Relaxed surfaces of Pr3Rh2Sn2 (Pbcm)

Miller indices refer to the conventional cell with roughly a = 6.0 Å, b = 8.5 Å, c = 14.0 Å. A slab's termination, or an adsorbate's site, needn't be the most stable one. Unless it was free, the lattice is the bulk crystal's, which may come from another functional.

A (100) slab (24 Pr, 16 Rh and 16 Sn atoms), relaxed in r2SCAN:
56
Lattice="8.5014 0 0 0 13.9452 0 0 0 25.8298" pbc="T T F"
Sn 3.061 3.486 7.652
Sn 1.189 10.459 7.652
Pr 0.747 1.197 8.116
Pr 0.747 5.776 8.116
Pr 3.504 8.169 8.116
Pr 3.504 12.749 8.116
Pr 6.033 3.486 9.04
Pr 6.719 10.459 9.04
Sn 6.376 0 9.066
Sn 6.376 6.973 9.066
Rh 3.778 1.363 9.228
Rh 3.778 5.609 9.228
Rh 0.473 8.336 9.228
Rh 0.473 12.582 9.228
Rh 8.189 1.241 10.661
Rh 8.189 5.732 10.661
Rh 4.563 8.213 10.661
Rh 4.563 12.704 10.661
Pr 2.126 3.486 10.758
Pr 2.125 10.459 10.758
Sn 2.125 0 10.974
Sn 2.125 6.973 10.974
Pr 5.093 1.368 11.974
Sn 7.55 3.486 11.958
Pr 5.093 5.604 11.974
Pr 7.659 8.341 11.974
Sn 5.202 10.459 11.958
Pr 7.659 12.577 11.974
Pr 0.842 1.368 13.856
Sn 3.3 3.486 13.872
Pr 0.842 5.604 13.856
Pr 3.409 8.341 13.856
Sn 0.951 10.459 13.872
Pr 3.409 12.577 13.856
Sn 6.376 0 14.856
Sn 6.376 6.973 14.856
Pr 6.376 3.486 15.072
Pr 6.376 10.459 15.072
Rh 3.938 1.241 15.169
Rh 3.938 5.732 15.169
Rh 0.312 8.213 15.169
Rh 0.312 12.704 15.169
Rh 8.028 1.363 16.601
Rh 8.028 5.609 16.601
Rh 4.724 8.336 16.601
Rh 4.724 12.582 16.601
Sn 2.125 0 16.764
Pr 1.782 3.486 16.789
Sn 2.125 6.973 16.764
Pr 2.468 10.459 16.789
Pr 4.997 1.197 17.714
Pr 4.997 5.776 17.714
Pr 7.755 8.169 17.714
Pr 7.755 12.749 17.714
Sn 7.312 3.486 18.178
Sn 5.44 10.459 18.178

A (001) slab (12 Pr, 8 Rh and 8 Sn atoms), relaxed in r2SCAN with the first 10 atoms held:
28
Lattice="5.935 0 0 0 8.5014 0 0 0 27.3426" pbc="T T F"
Sn 0.962 2.125 11.266
Sn 4.973 6.376 11.266
Rh 5.229 3.905 12.538
Rh 0.706 8.156 12.538
Pr 3.931 0.879 12.59
Pr 2.004 5.13 12.59
Pr 0.793 2.064 14.753
Sn 3.768 3.341 14.753
Pr 5.143 6.314 14.753
Sn 2.167 7.592 14.753
Sn 3.823 0.963 7.753
Sn 2.112 5.214 7.753
Pr 0.868 2.23 7.897
Pr 5.067 6.481 7.897
Pr 3.889 3.41 9.891
Pr 2.046 7.661 9.891
Rh 5.302 0.292 9.951
Rh 0.633 4.542 9.951
Pr 3.811 0.899 16.951
Rh 5.07 3.966 17.042
Pr 2.124 5.149 16.951
Rh 0.865 8.216 17.042
Sn 0.873 2.182 18.271
Sn 5.062 6.433 18.271
Rh 4.995 0.441 19.288
Rh 0.94 4.692 19.288
Pr 4.123 3.448 19.675
Pr 1.812 7.699 19.675

A (111) slab (36 Pr, 24 Rh and 24 Sn atoms), relaxed in r2SCAN:
84
Lattice="10.3681 0 0 3.3974 14.7699 0 0 0 29.0133" pbc="T T F"
Pr 6.007 14.378 8.009
Sn 5.637 5.6 8.276
Pr 12.194 9.073 8.455
Pr 8.597 11.435 8.521
Sn 10.752 1.732 8.642
Pr 8.578 4.216 8.564
Rh 9.538 13.816 8.952
Pr 2.918 3.832 9.151
Rh 3.361 6.711 9.166
Sn 11.792 12.435 9.211
Pr 5.763 8.824 9.435
Sn 4.84 1.301 9.593
Rh 3.786 13.814 9.602
Sn 9.072 8.511 9.651
Rh 6.251 3.558 10.004
Rh 7.612 6.27 10.094
Pr 8.134 0.894 10.221
Rh 3.316 10.868 10.192
Sn 5.739 12.081 10.309
Pr 10.998 6.158 10.799
Rh 10.665 3.332 10.898
Sn 3.027 8.392 11.23
Rh 7.781 10.425 11.272
Pr 2.086 0.86 11.421
Pr 5.027 5.872 11.615
Pr 8.728 13.276 11.552
Sn 8.18 4.255 11.835
Pr 10.826 10.243 12.024
Pr 3.04 12.882 12.302
Sn 2.343 4.026 12.693
Pr 5.414 2.491 12.814
Pr 8.282 7.642 12.818
Pr 5.148 9.93 12.955
Rh 6.328 12.541 12.966
Sn 7.615 0.06 13.395
Rh 10.287 5.144 13.418
Pr 10.039 2.243 13.797
Pr 2.307 7.251 14.111
Sn 8.206 10.872 14.053
Rh 10.613 12.226 14.134
Sn 4.988 14.419 14.378
Rh 2.91 2.031 14.45
Rh 4.236 4.722 14.563
Sn 5.556 7.103 14.635
Rh 10.299 9.297 14.88
Pr 8.237 14.271 14.902
Sn 12.706 10.65 14.96
Pr 7.475 4.51 15.216
Rh 7.228 1.608 15.596
Sn 9.9 6.693 15.619
Rh 4.216 8.982 16.047
Pr 5.396 11.593 16.059
Pr 1.733 4.262 16.2
Pr 12.63 13.881 16.195
Sn 4.804 2.727 16.321
Pr 7.504 8.641 16.711
Pr 10.086 11.28 16.989
Sn 9.335 2.498 17.179
Pr 2.12 0.881 17.398
Pr 12.184 8.247 17.462
Pr 5.06 5.893 17.592
Rh 2.763 11.097 17.742
Sn 7.517 13.13 17.784
Rh 6.85 3.421 18.115
Pr 6.517 0.595 18.214
Sn 4.805 9.442 18.704
Pr 9.38 5.859 18.792
Rh 7.228 10.654 18.822
Rh 9.902 0.483 18.92
Rh 0.896 3.195 19.009
Sn 2.307 5.452 19.42
Rh 6.758 7.709 19.412
Sn 11.841 13.012 19.362
Pr 4.781 12.698 19.579
Rh 3.785 0.042 19.847
Sn 9.12 9.088 19.803
Pr 4.229 2.921 19.862
Rh 11.374 7.707 20.061
Pr 8.937 2.537 20.45
Sn 6.763 5.021 20.371
Pr 12.315 10.087 20.493
Pr 8.718 12.45 20.559
Sn 1.51 1.153 20.738
Pr 4.537 7.145 21.004

A (210) slab (48 Pr, 32 Rh and 32 Sn atoms), relaxed in r2SCAN:
112
Lattice="13.9452 0 0 0 18.0088 0 0 0 27.4582" pbc="T T F"
Sn 10.459 0.405 7.908
Pr 1.064 0.405 7.996
Pr 5.908 0.405 7.996
Sn 0.07 3.56 7.976
Sn 6.902 3.56 7.976
Pr 10.459 3.693 8.126
Pr 3.486 3.238 8.21
Sn 3.486 16.2 8.429
Rh 8.268 1.437 9.048
Rh 12.65 1.437 9.048
Pr 8.361 16.068 8.996
Pr 12.556 16.068 8.996
Rh 8.206 5.48 9.265
Rh 12.712 5.48 9.265
Rh 1.347 2.436 10.138
Rh 5.626 2.436 10.138
Rh 1.286 16.118 10.055
Rh 5.687 16.118 10.055
Pr 1.274 5.83 10.265
Pr 5.699 5.83 10.265
Sn 10.459 5.91 10.583
Sn 3.486 8.277 10.746
Pr 1.058 10.519 10.675
Pr 5.914 10.519 10.675
Pr 3.486 13.839 10.667
Sn 10.459 10.227 10.811
Sn 6.99 13.652 10.789
Sn 13.928 13.652 10.789
Pr 3.486 0.321 10.852
Pr 10.459 13.49 10.892
Pr 10.459 0.146 11.152
Sn 7 0.289 11.172
Sn 13.917 0.289 11.172
Pr 8.315 3.464 11.242
Pr 12.603 3.464 11.242
Sn 3.486 3.646 11.275
Pr 8.321 7.968 11.758
Pr 12.597 7.968 11.758
Rh 8.288 11.386 11.764
Rh 12.629 11.386 11.764
Rh 8.24 15.91 11.757
Rh 12.678 15.91 11.757
Rh 1.393 8.157 12.576
Rh 5.579 8.157 12.576
Rh 1.285 12.444 12.806
Rh 5.687 12.444 12.806
Pr 1.362 15.837 13.048
Pr 5.61 15.837 13.048
Pr 3.486 6.072 13.337
Sn 10.459 15.668 13.276
Pr 3.486 10.209 13.444
Pr 1.388 2.558 13.483
Pr 5.585 2.558 13.483
Sn 10.459 2.356 13.573
Sn 0.051 5.614 13.573
Sn 6.921 5.614 13.573
Sn 7.024 10.237 13.885
Sn 13.894 10.237 13.885
Sn 3.486 13.495 13.885
Pr 10.459 5.641 14.014
Pr 8.36 13.292 13.975
Pr 12.557 13.292 13.975
Pr 10.459 9.778 14.121
Sn 3.486 0.183 14.182
Pr 8.335 0.013 14.41
Pr 12.583 0.013 14.41
Rh 8.258 3.406 14.652
Rh 12.66 3.406 14.652
Rh 8.366 7.693 14.882
Rh 12.552 7.693 14.882
Rh 1.316 4.465 15.694
Rh 5.657 4.465 15.694
Pr 1.349 7.882 15.7
Pr 5.624 7.882 15.7
Rh 1.267 17.949 15.701
Rh 5.705 17.949 15.701
Sn 10.459 12.204 16.183
Pr 1.342 12.386 16.216
Pr 5.63 12.386 16.216
Sn 0.028 15.562 16.286
Sn 6.945 15.562 16.286
Pr 3.486 15.705 16.306
Pr 3.486 2.36 16.566
Sn 3.486 5.623 16.647
Pr 10.459 15.529 16.606
Sn 0.017 2.198 16.669
Sn 6.955 2.198 16.669
Sn 10.459 7.573 16.712
Pr 10.459 2.012 16.791
Pr 8.031 5.332 16.783
Pr 12.887 5.332 16.783
Sn 3.486 9.94 16.875
Pr 8.246 10.02 17.193
Pr 12.671 10.02 17.193
Rh 8.319 13.414 17.32
Rh 12.598 13.414 17.32
Rh 8.259 17.741 17.403
Rh 12.659 17.741 17.403
Rh 1.234 10.371 18.193
Rh 5.739 10.371 18.193
Rh 1.295 14.413 18.411
Rh 5.677 14.413 18.411
Pr 1.389 17.791 18.463
Pr 5.584 17.791 18.463
Sn 10.459 17.659 19.029
Pr 10.459 12.613 19.248
Pr 3.486 12.158 19.332
Sn 7.043 12.29 19.482
Sn 13.875 12.29 19.482
Pr 8.037 15.445 19.462
Pr 12.881 15.445 19.462
Sn 3.486 15.445 19.55
